Relaxed surfaces of Hf5Ge4 (P41212)

Miller indices refer to the conventional cell with roughly a = 7.2 Å, c = 13.0 Å. A slab's termination, or an adsorbate's site, needn't be the most stable one. Unless it was free, the lattice is the bulk crystal's, which may come from another functional.

A (110) slab (32 Ge and 40 Hf atoms), relaxed in r2SCAN:
72
Lattice="10.1277 0 0 0 13.0257 0 0 0 23.517" pbc="T T F"
Ge 8.892 4.166 7.37
Ge 4.543 4.361 7.362
Ge 5.585 8.665 7.362
Ge 1.236 8.86 7.37
Hf 0 6.513 7.571
Hf 6.785 6.104 7.844
Hf 3.342 6.922 7.844
Ge 6.799 0.794 7.914
Hf 1.758 3.84 7.885
Hf 8.37 9.186 7.885
Ge 3.329 12.232 7.914
Hf 4.317 1.719 8.283
Hf 5.811 11.307 8.283
Hf 9.316 1.727 8.437
Hf 0.812 11.299 8.437
Ge 1.725 1.066 8.774
Ge 8.403 11.96 8.774
Hf 6.804 3.251 9.13
Hf 3.324 9.774 9.13
Ge 1.674 5.646 9.754
Ge 8.453 7.379 9.754
Hf 4.289 4.885 10.041
Hf 5.839 8.141 10.041
Hf 9.342 4.818 10.085
Hf 0.785 8.208 10.085
Ge 6.761 5.572 10.665
Ge 3.367 7.454 10.665
Ge 4.769 2.204 10.843
Ge 5.359 10.821 10.843
Hf 0 0 10.857
Hf 6.775 0.291 10.865
Ge 8.69 2.305 10.93
Hf 1.737 2.915 10.943
Hf 8.391 10.11 10.943
Ge 1.437 10.721 10.93
Hf 3.352 12.735 10.865
Hf 6.801 3.598 12.574
Ge 3.626 4.208 12.587
Ge 6.501 8.817 12.587
Hf 3.327 9.428 12.574
Ge 9.833 4.308 12.674
Hf 1.712 6.222 12.652
Hf 5.064 6.513 12.66
Hf 8.416 6.804 12.652
Ge 0.295 8.717 12.674
Ge 1.697 0.941 12.852
Ge 8.43 12.084 12.852
Hf 4.278 1.695 13.432
Hf 5.849 11.331 13.432
Hf 9.353 1.628 13.476
Hf 0.775 11.398 13.476
Ge 6.738 0.866 13.763
Ge 3.39 12.159 13.763
Hf 1.74 3.261 14.386
Hf 8.388 9.764 14.386
Ge 6.789 5.447 14.743
Ge 3.339 7.578 14.743
Hf 4.252 4.786 15.079
Hf 5.876 8.24 15.079
Hf 9.381 4.794 15.234
Hf 0.747 8.231 15.234
Hf 6.821 2.673 15.632
Ge 1.735 5.719 15.603
Ge 8.393 7.307 15.603
Hf 3.306 10.352 15.632
Hf 1.721 0.409 15.673
Hf 8.406 12.617 15.673
Hf 5.064 0 15.946
Ge 3.828 2.347 16.147
Ge 6.3 10.679 16.147
Ge 9.607 2.152 16.155
Ge 0.521 10.874 16.155

A (110) slab with H added as an adsorbate (32 Ge, 1 H and 40 Hf atoms), relaxed in r2SCAN with the first 45 atoms held:
73
Lattice="10.1277 0 0 0 13.0257 0 0 0 23.517" pbc="T T F"
Ge 8.892 4.166 6.12
Ge 4.543 4.361 6.112
Ge 5.585 8.665 6.112
Ge 1.236 8.86 6.12
Hf 0 6.513 6.321
Hf 1.758 3.84 6.635
Hf 6.785 6.104 6.594
Hf 3.342 6.922 6.594
Hf 8.37 9.186 6.635
Ge 6.799 0.794 6.664
Ge 3.329 12.232 6.664
Hf 4.317 1.719 7.033
Hf 5.811 11.307 7.033
Hf 9.316 1.727 7.187
Hf 0.812 11.299 7.187
Ge 1.725 1.066 7.524
Ge 8.403 11.96 7.524
Hf 6.804 3.251 7.88
Hf 3.324 9.774 7.88
Ge 1.674 5.646 8.504
Ge 8.453 7.379 8.504
Hf 9.342 4.818 8.835
Hf 4.289 4.885 8.791
Hf 5.839 8.141 8.791
Hf 0.785 8.208 8.835
Ge 6.761 5.572 9.415
Ge 3.367 7.454 9.415
Hf 0 0 9.607
Hf 6.775 0.291 9.615
Ge 4.769 2.204 9.593
Ge 5.359 10.821 9.593
Hf 3.352 12.735 9.615
Ge 8.69 2.305 9.68
Hf 1.737 2.915 9.693
Hf 8.391 10.11 9.693
Ge 1.437 10.721 9.68
Hf 6.801 3.598 11.324
Ge 3.626 4.208 11.337
Ge 6.501 8.817 11.337
Hf 3.327 9.428 11.324
Ge 9.833 4.308 11.424
Hf 1.712 6.222 11.402
Hf 5.064 6.513 11.41
Hf 8.416 6.804 11.402
Ge 0.295 8.717 11.424
Ge 1.694 0.945 11.61
Ge 8.434 12.087 11.605
Hf 9.351 1.634 12.222
Hf 4.277 1.696 12.186
Hf 5.853 11.331 12.178
Hf 0.781 11.399 12.231
Ge 3.39 12.139 12.45
Ge 6.74 0.874 12.517
Hf 1.743 3.261 13.149
Hf 8.391 9.765 13.138
Ge 6.795 5.451 13.498
Ge 3.337 7.585 13.498
Hf 4.257 4.797 13.824
Hf 5.87 8.246 13.828
Hf 9.389 4.803 13.984
Hf 0.749 8.231 13.983
Hf 1.745 0.371 14.447
Hf 6.838 2.663 14.402
Ge 1.741 5.717 14.361
Ge 8.391 7.313 14.353
Hf 3.273 10.375 14.385
Hf 8.394 12.636 14.432
Hf 5.076 13.017 14.661
Ge 9.639 2.15 14.892
Ge 3.869 2.36 14.885
Ge 6.318 10.678 14.894
Ge 0.471 10.854 14.895
H 3.274 12.217 15.364

A (110) slab with N added as an adsorbate (32 Ge, 40 Hf and 1 N atoms), relaxed in r2SCAN with the first 45 atoms held:
73
Lattice="10.1277 0 0 0 13.0257 0 0 0 23.517" pbc="T T F"
Ge 8.892 4.166 6.12
Ge 4.543 4.361 6.112
Ge 5.585 8.665 6.112
Ge 1.236 8.86 6.12
Hf 0 6.513 6.321
Hf 1.758 3.84 6.635
Hf 6.785 6.104 6.594
Hf 3.342 6.922 6.594
Hf 8.37 9.186 6.635
Ge 6.799 0.794 6.664
Ge 3.329 12.232 6.664
Hf 4.317 1.719 7.033
Hf 5.811 11.307 7.033
Hf 9.316 1.727 7.187
Hf 0.812 11.299 7.187
Ge 1.725 1.066 7.524
Ge 8.403 11.96 7.524
Hf 6.804 3.251 7.88
Hf 3.324 9.774 7.88
Ge 1.674 5.646 8.504
Ge 8.453 7.379 8.504
Hf 9.342 4.818 8.835
Hf 4.289 4.885 8.791
Hf 5.839 8.141 8.791
Hf 0.785 8.208 8.835
Ge 6.761 5.572 9.415
Ge 3.367 7.454 9.415
Hf 0 0 9.607
Hf 6.775 0.291 9.615
Ge 4.769 2.204 9.593
Ge 5.359 10.821 9.593
Hf 3.352 12.735 9.615
Ge 8.69 2.305 9.68
Hf 1.737 2.915 9.693
Hf 8.391 10.11 9.693
Ge 1.437 10.721 9.68
Hf 6.801 3.598 11.324
Ge 3.626 4.208 11.337
Ge 6.501 8.817 11.337
Hf 3.327 9.428 11.324
Ge 9.833 4.308 11.424
Hf 1.712 6.222 11.402
Hf 5.064 6.513 11.41
Hf 8.416 6.804 11.402
Ge 0.295 8.717 11.424
Ge 1.695 0.944 11.607
Ge 8.432 12.098 11.605
Hf 9.363 1.637 12.232
Hf 4.273 1.674 12.205
Hf 5.841 11.347 12.189
Hf 0.778 11.396 12.231
Ge 3.377 12.111 12.401
Ge 6.749 0.886 12.533
Hf 8.381 9.76 13.11
Hf 1.753 3.259 13.165
Ge 6.8 5.462 13.495
Ge 3.316 7.584 13.489
Hf 4.256 4.841 13.807
Hf 5.858 8.255 13.829
Hf 9.394 4.806 13.983
Hf 0.712 8.187 13.986
Hf 6.832 2.722 14.376
Ge 1.739 5.702 14.37
Ge 8.363 7.321 14.361
Hf 8.427 12.615 14.439
Hf 1.807 0.321 14.528
Hf 3.195 10.409 14.45
Ge 9.602 2.173 14.899
Ge 3.955 2.434 14.868
Ge 6.377 10.697 14.86
Ge 0.318 10.77 14.865
Hf 4.986 12.995 14.865
N 3.244 12.182 15.426
